Relaxed structures from a DFT study of Hf(NEtMe)4 adsorbed on a free monolayer of MoS2

They can include metastable forms and reference structures, such as a clean host or a free molecule. Learned potentials proposed many of the starting structures, and made any amorphous part.

A slab (C12H32HfMo16N4S32), relaxed in r2SCAN+rVV10 with the first atom held:
97
Lattice="12.6927 0 0 -6.3464 10.9922 0 0 0 27" pbc="T T F"
S 1.587 0.916 5
S 4.763 0.915 4.998
S 7.937 0.914 4.999
S 11.11 0.916 5.001
S 0.002 3.663 4.998
S 3.174 3.662 4.992
S 6.353 3.661 4.994
S 9.524 3.663 4.998
S -1.584 6.413 5
S 1.588 6.413 4.996
S 4.763 6.412 4.991
S 7.937 6.413 4.997
S -3.171 9.159 5
S 0.004 9.159 4.999
S 3.177 9.161 4.999
S 6.349 9.163 4.998
Mo 1.59 4.581 6.55
Mo 4.765 4.578 6.544
Mo 6.348 7.329 6.549
Mo 0.003 1.833 6.557
Mo 3.175 1.833 6.552
Mo 6.351 1.832 6.553
Mo 9.522 1.831 6.554
Mo -1.583 4.581 6.553
Mo 7.936 4.581 6.552
Mo -3.171 7.328 6.556
Mo 0.003 7.328 6.554
Mo 3.178 7.326 6.551
Mo -4.756 10.077 6.554
Mo -1.583 10.075 6.553
Mo 1.59 10.075 6.554
Mo 4.763 10.076 6.556
S 1.592 0.917 8.112
S 4.763 0.914 8.104
S 7.935 0.915 8.111
S 11.108 0.917 8.113
S 0.005 3.667 8.111
S 3.177 3.669 8.101
S 6.35 3.667 8.108
S 9.523 3.664 8.104
S -1.583 6.412 8.112
S 1.592 6.412 8.109
S 4.765 6.404 8.1
S 7.93 6.413 8.107
S -3.17 9.16 8.112
S 0.003 9.16 8.111
S 3.177 9.156 8.111
S 6.35 9.16 8.108
H 3.5 7.025 10.445
H 5.866 7.519 10.425
H 4.962 2.837 10.519
H 8.479 2.807 10.584
H 8.98 5.859 10.741
H 3.308 2.277 10.763
H 10.051 4.471 10.946
H 2.63 4.731 11.01
H 4.681 1.237 11.198
C 4.316 2.273 11.21
H 7.08 2.043 11.333
C 7.94 2.686 11.536
C 9.55 5.284 11.475
H 1.509 6.014 11.488
C 3.574 6.623 11.472
C 5.895 7.162 11.467
H 6.912 6.798 11.648
C 2.492 5.582 11.683
N 4.912 6.123 11.708
H -2.369 5.931 11.896
N 7.518 3.945 12.108
H 3.383 7.49 12.13
H 5.73 8.039 12.112
H 8.61 2.136 12.217
N 4.331 2.877 12.524
C 8.634 4.754 12.575
Hf 5.605 4.447 12.667
H 2.5 5.203 12.709
H 3.321 0.251 12.82
H 2.323 2.526 13.012
H 8.235 5.602 13.149
H 9.243 4.171 13.289
C 3.33 2.344 13.427
C 3.476 0.852 13.717
H 4.472 0.628 14.107
H 4.567 6.855 14.232
H 3.39 2.907 14.363
H 2.738 0.535 14.457
H 7.546 3.073 14.612
N 5.588 5.057 14.616
H 5.961 2.349 14.911
C 5.017 6.313 15.065
C 6.741 2.982 15.344
H 5.777 6.965 15.522
C 6.185 4.342 15.731
H 4.238 6.149 15.825
H 7.139 2.469 16.221
H 6.987 4.95 16.183
H 5.429 4.211 16.522

A slab (C12H32HfMo16N4S32), relaxed in r2SCAN+rVV10 with the first atom held:
97
Lattice="12.6927 0 0 -6.3464 10.9922 0 0 0 27" pbc="T T F"
S 1.587 0.916 5
S 4.758 0.915 5.005
S 7.931 0.915 5.004
S 11.101 0.917 5
S -0.004 3.664 4.999
S 3.17 3.663 4.997
S 6.346 3.662 4.998
S 9.518 3.664 5
S -1.589 6.415 5.005
S 1.58 6.413 5
S 4.757 6.414 4.995
S 7.934 6.414 5
S -3.174 9.161 5.006
S -0.003 9.161 5.007
S 3.168 9.162 5.001
S 6.343 9.163 4.999
Mo 4.759 4.582 6.549
Mo -0.003 1.832 6.553
Mo 3.171 1.833 6.558
Mo 6.344 1.833 6.558
Mo 9.517 1.833 6.558
Mo -1.589 4.58 6.556
Mo 1.584 4.58 6.553
Mo 7.931 4.581 6.554
Mo -3.176 7.329 6.56
Mo -0.003 7.329 6.561
Mo 3.17 7.327 6.552
Mo 6.343 7.328 6.551
Mo -4.763 10.078 6.557
Mo -1.589 10.077 6.562
Mo 1.584 10.077 6.561
Mo 4.755 10.078 6.555
S 1.579 0.918 8.113
S 4.757 0.919 8.116
S 7.932 0.918 8.116
S 11.106 0.917 8.116
S -0.001 3.661 8.111
S 3.174 3.671 8.102
S 6.343 3.667 8.111
S 9.516 3.668 8.108
S -1.589 6.41 8.116
S 1.586 6.41 8.113
S 4.758 6.412 8.107
S 7.928 6.413 8.112
S -3.179 9.162 8.117
S -0.002 9.161 8.118
S 3.172 9.155 8.11
S 6.34 9.157 8.104
H 3.171 2.167 10.34
H 9.623 2.066 10.392
H 3.529 10.695 10.527
H 1.624 4.098 10.616
H -5.826 10.392 10.661
H -1.172 3.62 10.846
H 2.714 0.642 11.077
H -4.466 9.392 11.151
C 2.859 1.707 11.291
H 9.986 4.356 11.309
H 6.563 8.788 11.323
C 10.001 2.196 11.422
C -5.49 9.678 11.431
C -2.013 3.546 11.542
C 3.844 10.83 11.576
N 1.595 2.285 11.723
C 1.595 3.733 11.655
N 10.877 1.099 11.765
H 4.48 9.984 11.845
H 4.91 1.397 11.914
H 9.104 2.174 12.064
H 0.698 4.145 12.123
H 2.456 4.174 12.176
H 2.93 10.77 12.188
C 3.993 1.848 12.303
H 4.209 2.894 12.529
Hf 0.088 1.176 12.574
H -1.642 3.708 12.56
N -5.593 10.271 12.749
H -3.461 8.479 13.026
H 3.73 1.343 13.236
H 6.82 8.453 13.75
C -5.273 9.374 13.841
C -3.795 9.003 13.923
H -3.184 9.901 14.038
N -0.123 1.94 14.443
H 1.716 2.913 14.431
H 10.552 1.391 14.602
H -3.61 8.348 14.777
H -5.578 9.859 14.772
C 11.337 1.854 15.205
C 0.933 2.652 15.15
H 10.984 2.853 15.506
H 0.535 3.601 15.544
H 2.009 0.936 15.91
H 11.443 1.257 16.12
C 1.561 1.857 16.292
H 2.343 2.44 16.784
H 0.823 1.586 17.049

A slab (C12H32HfMo16N4S32), relaxed in r2SCAN+rVV10 with the first atom held:
97
Lattice="12.6927 0 0 -6.3464 10.9922 0 0 0 27" pbc="T T F"
S 1.587 0.916 5
S 4.76 0.914 5.006
S 7.93 0.914 5.005
S 11.104 0.916 5.001
S 0 3.667 5.002
S 3.173 3.663 5.007
S 6.345 3.663 5.009
S 9.518 3.664 5.003
S -1.589 6.411 5.003
S 1.587 6.41 5.005
S 4.758 6.409 5.007
S 7.93 6.411 5.004
S -3.173 9.161 5.003
S -0.001 9.159 5.005
S 3.172 9.159 5.006
S 6.344 9.159 5.003
Mo 0 1.835 6.553
Mo 3.172 1.829 6.56
Mo 6.346 1.831 6.562
Mo 9.518 1.832 6.558
Mo -1.587 4.578 6.559
Mo 1.584 4.577 6.562
Mo 4.759 4.579 6.565
Mo 7.933 4.58 6.561
Mo -3.177 7.329 6.558
Mo -0.001 7.327 6.558
Mo 3.173 7.327 6.562
Mo 6.345 7.328 6.56
Mo -4.762 10.076 6.556
Mo -1.587 10.075 6.562
Mo 1.585 10.074 6.561
Mo 4.76 10.076 6.558
S 1.579 0.916 8.109
S 4.759 0.914 8.117
S 7.933 0.913 8.115
S 11.11 0.92 8.105
S -0.003 3.66 8.124
S 3.17 3.659 8.116
S 6.348 3.663 8.121
S 9.522 3.664 8.113
S -1.592 6.412 8.11
S 1.586 6.41 8.111
S 4.76 6.413 8.119
S 7.931 6.414 8.116
S -3.177 9.161 8.116
S -0.001 9.156 8.118
S 3.174 9.161 8.118
S 6.347 9.161 8.116
H 2.982 1.388 10.457
H 8.786 2.454 10.572
H 0.446 6.705 10.627
H 10.038 1.229 10.685
H 3.185 5.102 10.684
H -3.149 5.468 10.697
H -4.93 10.628 10.657
H 5.319 10.926 10.702
H -1.045 5.833 10.935
H 2.666 6.751 11.031
H 8.149 4.482 11.13
C 9.566 2.046 11.228
H 2.678 2.955 11.203
C 2.529 1.881 11.331
C -0.091 6.113 11.381
C 0.952 0.117 11.536
N 1.118 1.554 11.451
C 8.999 5.032 11.537
C 2.978 5.811 11.49
N 10.538 3.043 11.612
C 5.847 10.682 11.625
N 0.642 4.935 11.791
H 5.769 9.604 11.778
Hf -0.145 3.065 12.046
H 3.908 5.998 12.031
H 9.054 1.62 12.107
H 3.099 1.555 12.215
H 8.606 5.846 12.151
H -0.295 6.784 12.233
C 9.91 4.128 12.364
C 1.91 5.261 12.432
H -4.836 10.722 12.406
H 11.675 0.177 12.458
H -1.999 4.757 12.815
H 2.294 4.362 12.929
H 9.34 3.714 13.213
H 1.734 5.995 13.238
H 0.53 0.923 14.117
N -0.039 2.925 14.082
H -0.26 4.986 14.409
H 10.76 0.996 14.641
C 0.12 1.673 14.802
C -0.285 4.047 14.968
C 11.52 1.133 15.415
H -1.256 3.996 15.48
H 0.87 1.799 15.6
H 0.491 4.109 15.747
H 11.693 0.171 15.903
H 11.116 1.816 16.163

A slab (C12H32HfMo16N4S32), relaxed in r2SCAN+rVV10 with the first atom held:
97
Lattice="12.6927 0 0 -6.3464 10.9922 0 0 0 27" pbc="T T F"
S 1.587 0.916 5
S 4.768 0.919 4.996
S 7.942 0.917 5.004
S 11.113 0.918 5.008
S 0.005 3.666 5.004
S 3.179 3.671 4.997
S 6.353 3.669 4.998
S 9.529 3.666 5.002
S -1.58 6.417 5.005
S 1.594 6.418 5.005
S 4.765 6.415 5.005
S 7.941 6.419 5.002
S -3.168 9.165 5.004
S 0.009 9.164 5.005
S 3.18 9.163 5.009
S 6.351 9.163 5.006
Mo 3.178 1.836 6.547
Mo 0.007 1.835 6.562
Mo 6.354 1.837 6.553
Mo 9.526 1.836 6.56
Mo -1.58 4.584 6.559
Mo 1.592 4.584 6.556
Mo 4.766 4.581 6.557
Mo 7.942 4.585 6.552
Mo -3.166 7.333 6.56
Mo 0.007 7.332 6.56
Mo 3.18 7.331 6.564
Mo 6.353 7.329 6.559
Mo -4.754 10.079 6.561
Mo -1.58 10.082 6.556
Mo 1.593 10.08 6.563
Mo 4.766 10.079 6.565
S 1.601 0.923 8.113
S 4.761 0.926 8.104
S 7.936 0.922 8.117
S 11.112 0.921 8.119
S 0.008 3.67 8.115
S 3.173 3.663 8.108
S 6.361 3.669 8.105
S 9.525 3.669 8.114
S -1.58 6.416 8.116
S 1.592 6.413 8.117
S 4.767 6.41 8.118
S 7.941 6.414 8.115
S -3.164 9.166 8.114
S 0.004 9.164 8.115
S 3.179 9.163 8.121
S 6.353 9.158 8.115
H -6.108 10.955 10.317
H 4.71 3.951 10.4
H 5.263 2.299 10.627
H -1.795 10.44 10.593
H -4.574 9.061 10.689
H 0.947 2.319 10.86
H -0.076 10.75 10.862
H -0.786 2.068 11.107
C 4.899 3.182 11.167
H 2.501 4.518 11.188
C -0.983 10.327 11.324
C 0.412 0.286 11.36
H -0.821 9.245 11.441
C 0.207 1.784 11.461
H 6.895 3.952 11.524
C -4.46 9.432 11.72
N 3.649 2.858 11.837
N -4.618 10.874 11.794
H 5.991 10.755 11.955
C 6.007 3.671 12.096
C 2.861 4.042 12.116
H -3.471 9.124 12.073
H 7.483 8.912 12.335
H 0.299 2.121 12.499
N 5.028 0.003 12.564
Hf 3.256 0.995 12.604
H 1.986 3.793 12.721
H 5.692 4.543 12.672
H 3.43 4.802 12.669
H 6.287 2.88 12.796
H 7.037 0.124 13.146
H -0.032 8.723 13.54
C -0.293 10.884 13.585
H 5.869 0.656 14.347
C -0.241 9.516 14.259
H 0.857 0.348 14.516
N 2.69 1.352 14.518
H 4.329 2.626 14.671
H -1.197 9.298 14.739
H 0.543 9.488 15.02
C 1.484 0.926 15.197
C 3.51 2.261 15.307
H 0.898 1.79 15.55
H 2.922 3.153 15.582
H 1.689 0.295 16.071
H 4.653 0.733 16.336
C 4.098 1.643 16.573
H 4.776 2.345 17.062
H 3.318 1.384 17.289

The free adsorbate (C12H32HfN4), relaxed in r2SCAN+rVV10:
49
C12H32HfN4
Hf -0.003 0.22 -0.111
C 3.882 0.953 -1.469
C 2.982 0.565 -0.298
N 1.891 -0.33 -0.643
C 2.341 -1.643 -1.057
H 3.295 1.384 -2.283
H 4.628 1.685 -1.154
H 4.414 0.086 -1.861
H 2.558 1.478 0.145
H 3.606 0.114 0.494
H 1.488 -2.316 -1.166
H 2.874 -1.629 -2.017
H 3.021 -2.088 -0.313
C -1.987 -3.529 0.635
C -2.193 -2.023 0.492
N -1.234 -1.372 -0.376
C -1.318 -1.781 -1.766
H -0.978 -3.748 0.992
H -2.129 -4.047 -0.314
H -2.702 -3.946 1.348
H -3.217 -1.838 0.124
H -2.128 -1.553 1.478
H -0.996 -2.817 -1.933
H -0.671 -1.149 -2.391
H -2.341 -1.681 -2.162
C 1.069 -1.299 2.559
C 0.416 0.007 2.978
N -0.094 0.777 1.857
C -0.673 2.025 2.32
H 1.95 -1.121 1.941
H 0.375 -1.922 1.985
H 1.377 -1.87 3.436
H -0.407 -0.207 3.68
H 1.144 0.609 3.548
H -1.041 2.616 1.48
H 0.064 2.636 2.862
H -1.513 1.85 3.01
C -3.036 1.449 -0.73
C -1.98 2.343 -1.357
N -0.626 1.859 -1.17
C 0.324 2.755 -1.801
H -4.025 1.897 -0.841
H -2.855 1.307 0.34
H -3.052 0.465 -1.199
H -2.066 3.358 -0.929
H -2.196 2.458 -2.432
H 0.249 3.776 -1.396
H 0.162 2.825 -2.888
H 1.349 2.412 -1.649
